Relaxed structures from a DFT study of one Cr atom on free-standing monolayer 1T-HfS2 with two S vacancies, one in each face and as close as they can be

They can include metastable forms and reference structures, such as a clean host or a free molecule. Learned potentials proposed many of the starting structures, and made any amorphous part.

A slab (CrHf16S30), relaxed in r2SCAN+rVV10:
47
Lattice="14.5334 0 0 -7.2667 12.5863 0 0 0 17" pbc="T T F"
S 8.222 2.59 6.748
S -0.871 5.731 6.69
S 2.772 5.747 6.668
S 6.42 5.803 6.71
S 10.044 5.781 6.703
S 0.967 8.926 6.706
S 0.938 2.48 6.831
S 4.506 2.537 6.792
S 11.932 2.545 6.801
S -2.711 9.012 6.812
S 4.633 9.022 6.788
S 8.252 9.096 6.846
S -0.93 12.003 6.804
S 2.862 12.031 6.797
Hf 0.962 4.734 8.122
Hf 4.624 4.744 8.114
Hf -0.834 7.819 8.096
Hf 2.797 7.841 8.104
Hf 6.42 1.564 8.188
Hf 10.061 1.556 8.212
Hf -2.711 4.696 8.167
Hf 8.221 4.706 8.152
Hf -4.488 7.807 8.191
Hf 6.41 7.89 8.201
Hf 1.001 11.028 8.16
Hf -0.868 1.691 8.432
Hf 2.754 1.69 8.39
Hf -2.512 10.926 8.438
Hf 4.487 10.948 8.422
Hf -6.244 10.866 8.572
S 8.2 0.5 9.635
S 6.395 3.679 9.596
S 10.023 3.696 9.618
S -2.644 6.802 9.585
S 0.967 6.808 9.553
S 4.57 6.787 9.588
S 8.233 6.791 9.615
S 4.587 0.507 9.664
S -0.854 3.749 9.715
S 2.766 3.746 9.667
S -0.758 9.871 9.69
S 2.722 9.891 9.714
S 1.019 0.552 9.79
S 11.733 0.587 9.78
S 6.392 9.846 9.819
S -4.423 9.891 9.814
Cr 6.358 12.07 10.332

A slab (CrHf16S30, net moment 2 μB), relaxed in r2SCAN+rVV10:
47
Lattice="14.5334 0 0 -7.2667 12.5863 0 0 0 17" pbc="T T F"
Cr 5.613 11.648 6.747
S 4.69 2.718 7.001
S 11.731 2.584 7.117
S -0.922 5.76 7.097
S 2.745 5.806 7.135
S 9.96 5.761 7.139
S -2.749 8.923 7.096
S 0.951 8.95 7.133
S 8.093 8.883 7.116
S -0.874 12.076 7.134
S 0.851 2.468 7.212
S 8.22 2.636 7.214
S 6.384 5.815 7.215
S -4.713 12.105 7.211
S 4.597 9.105 7.354
S 2.909 12.029 7.354
Hf 2.988 1.735 8.322
Hf 13.428 1.679 8.53
Hf 0.907 4.73 8.533
Hf -0.919 7.87 8.502
Hf 8.159 10.804 8.527
Hf -2.726 11.022 8.532
Hf 6.434 1.584 8.63
Hf -2.75 4.787 8.59
Hf 4.58 4.795 8.631
Hf -4.506 7.826 8.589
Hf 2.706 7.862 8.609
Hf 0.886 11.014 8.609
Hf 9.936 1.597 8.721
Hf 8.19 4.738 8.67
Hf 6.342 7.821 8.721
Hf 4.429 10.958 9.18
S 4.474 0.56 9.935
S 2.714 3.608 9.936
S -0.9 3.643 9.985
S -2.695 6.845 10.043
S 0.877 6.787 9.984
S -4.573 10.001 9.983
S -0.96 9.968 9.983
S 8.154 0.511 10.137
S 6.359 3.681 10.068
S 10.024 3.718 10.091
S 4.512 6.821 10.137
S 8.223 6.837 10.091
S 11.88 0.626 10.197
S 6.474 9.99 10.196
S 2.544 9.87 10.253

A slab (CrHf16S30), relaxed in r2SCAN+rVV10:
47
Lattice="14.5334 0 0 -7.2667 12.5863 0 0 0 17" pbc="T T F"
Cr 12.273 0.185 6.663
S 4.672 2.717 7.096
S 8.119 8.899 7.14
S 11.807 2.567 7.219
S -0.909 5.719 7.195
S 9.979 5.741 7.207
S 2.729 5.769 7.234
S 6.373 5.788 7.25
S -2.737 8.899 7.152
S 0.925 8.917 7.189
S 2.764 12.04 7.249
S -4.667 12.11 7.202
S -0.891 12.097 7.173
S 8.235 2.618 7.253
S 4.555 9.024 7.332
S 0.822 2.468 7.364
Hf 2.965 1.717 8.399
Hf 8.201 10.846 8.534
Hf -4.501 7.796 8.629
Hf -0.91 7.853 8.59
Hf 2.695 7.875 8.648
Hf -2.685 11.013 8.554
Hf 6.454 1.572 8.679
Hf 0.892 4.711 8.663
Hf 8.208 4.711 8.72
Hf 11.809 4.709 8.691
Hf 4.575 4.797 8.698
Hf 6.327 7.855 8.688
Hf 0.915 11.007 8.657
Hf 9.985 1.553 8.761
Hf 13.46 1.615 8.788
Hf 4.481 11.034 8.948
S 4.473 0.542 9.988
S 2.737 3.588 10.041
S -4.595 10.022 9.997
S -0.971 9.962 10.041
S 6.357 3.668 10.111
S -2.727 6.846 10.088
S 0.884 6.809 10.08
S 8.199 6.851 10.098
S 6.446 10.03 10.11
S 8.132 0.496 10.158
S -0.92 3.685 10.153
S 9.994 3.689 10.166
S 4.529 6.839 10.15
S 2.623 9.946 10.182
S 11.798 0.558 10.337

A slab (CrHf16S30, net moment 2 μB), relaxed in r2SCAN+rVV10:
47
Lattice="14.5334 0 0 -7.2667 12.5863 0 0 0 17" pbc="T T F"
S 0.88 2.554 6.928
S 4.586 2.65 6.899
S 11.734 2.61 6.894
S 9.945 5.743 6.869
S -0.933 5.758 6.879
S 2.746 5.773 6.887
S -2.749 8.902 6.879
S 0.918 8.923 6.921
S 8.126 8.861 6.894
S -4.618 12.075 6.929
S -0.896 12.081 6.887
S 8.158 2.613 6.979
S 6.34 5.762 6.979
S 4.538 9.003 7.04
S 2.797 12.018 7.041
Hf 2.858 1.653 8.225
Hf -0.998 1.841 8.315
Hf 0.907 4.767 8.316
Hf 11.742 4.779 8.342
Hf 10.008 7.782 8.342
Hf -0.925 7.859 8.291
Hf -6.174 10.805 8.316
Hf -2.687 10.992 8.316
Hf 6.395 1.56 8.436
Hf 9.955 1.578 8.406
Hf 8.167 4.717 8.439
Hf 4.547 4.762 8.436
Hf 2.686 7.816 8.365
Hf 6.342 7.836 8.405
Hf 0.843 11.007 8.365
Hf 4.313 10.883 8.676
S 4.463 0.517 9.767
S 11.862 0.563 9.831
S 2.678 3.61 9.767
S -0.906 3.698 9.827
S 10.003 3.681 9.838
S -2.709 6.829 9.793
S 0.866 6.803 9.781
S 8.187 6.826 9.838
S -0.945 9.938 9.781
S -4.519 9.956 9.827
S 6.416 9.995 9.831
S 8.155 0.506 9.869
S 6.345 3.665 9.873
S 4.514 6.813 9.869
S 2.603 9.896 9.994
Cr 6.831 12.337 10.131
